Relaxed structures: In0.1875Ga0.8125As/Al0.375Ga0.625As0.75Sb0.25 on GaAs(001)

Each layer is strained to the substrate's lattice, and an alloy is one quasirandom cell.

A superlattice of the two layers (Al11As43Ga33In4Sb5), relaxed in r2SCAN:
96
Lattice="7.9917 0 0 0 7.9917 0 0 0 35.0934" pbc="T T T"
In 0.008 0 0.684
Ga 3.993 0.002 0.69
Ga 4.017 3.995 0.719
Ga 7.969 3.993 0.721
As 2.015 3.995 2.13
As 5.892 0 2.203
As 5.976 3.994 2.169
As 2.105 7.991 2.209
Ga 2.05 2.013 3.591
Ga 5.941 2.003 3.602
Ga 2.05 5.977 3.591
Ga 5.941 5.987 3.6
As 0.002 1.995 4.908
As 0.002 5.996 4.908
As 3.993 2.007 5.109
As 3.993 5.984 5.109
In 0.001 -0.001 6.546
Ga 3.995 3.996 6.546
In 7.991 3.996 6.544
Ga 3.994 0 6.552
As 2.09 0 8.086
As 5.9 0 8.087
As 2.103 3.996 8.067
As 5.886 3.996 8.068
Ga 2.053 2.008 9.49
Ga 5.936 2.01 9.494
Ga 2.053 5.984 9.49
Ga 5.936 5.982 9.494
As 0.001 2.08 10.825
As 0.001 5.913 10.824
As 3.991 1.992 10.992
As 3.991 6.001 10.992
Ga 0.008 3.997 12.336
Ga 3.995 0 12.43
In 7.988 0 12.372
Ga 3.983 3.997 12.399
As 1.982 3.997 13.821
As 6.005 3.998 13.773
As 2.073 0.002 13.921
As 5.914 0.001 13.924
Ga 2.005 2.022 15.293
Ga 5.983 2.054 15.258
Ga 5.983 5.941 15.261
Ga 2.005 5.973 15.293
As 4.012 2.041 16.714
As 7.972 2.021 16.686
As 4.01 5.954 16.716
As 7.974 5.974 16.688
Al 4.094 0.003 18.077
Al 7.883 0.003 18.068
Ga 0.004 3.995 18.15
Ga 3.99 3.995 18.191
As 5.996 0 19.611
As 1.982 3.999 19.623
As 6.008 3.997 19.583
Sb 1.987 7.985 19.599
Al 6.006 2.023 21.023
Al 6.006 5.97 21.027
Ga 1.981 2.074 21.129
Al 1.981 5.901 21.149
As 4.027 2.035 22.47
As 7.955 2.033 22.529
As 4.03 5.957 22.477
As 7.952 5.959 22.534
Ga 4.067 0.004 23.838
Ga 7.903 0.004 23.918
Ga 4.009 3.991 23.943
Ga 7.976 3.993 24.02
Sb 2.027 0.001 25.414
As 5.948 0.003 25.39
As 2.037 3.998 25.415
As 5.954 3.995 25.401
Ga 5.922 2.016 26.821
Al 5.9 5.98 26.813
Ga 2.099 2.092 26.936
Ga 2.095 5.904 26.942
As 4.048 2.023 28.393
Sb 7.968 2.026 28.418
As 4.046 5.967 28.401
Sb 7.96 5.958 28.416
Al 4.083 0.002 29.799
Ga 4.034 3.991 29.879
Al 7.872 7.988 30.013
Ga 7.979 3.992 30.093
Sb 2.04 0 31.431
As 2.069 4.002 31.392
As 5.936 3.996 31.431
As 5.92 7.991 31.445
Al 5.957 2.016 32.865
Ga 2.047 2.108 32.931
Al 2.039 5.877 32.947
Al 5.951 5.975 32.869
As 7.98 2.109 34.257
As 7.973 5.878 34.259
As 4.02 2.016 34.375
As 4.016 5.976 34.378
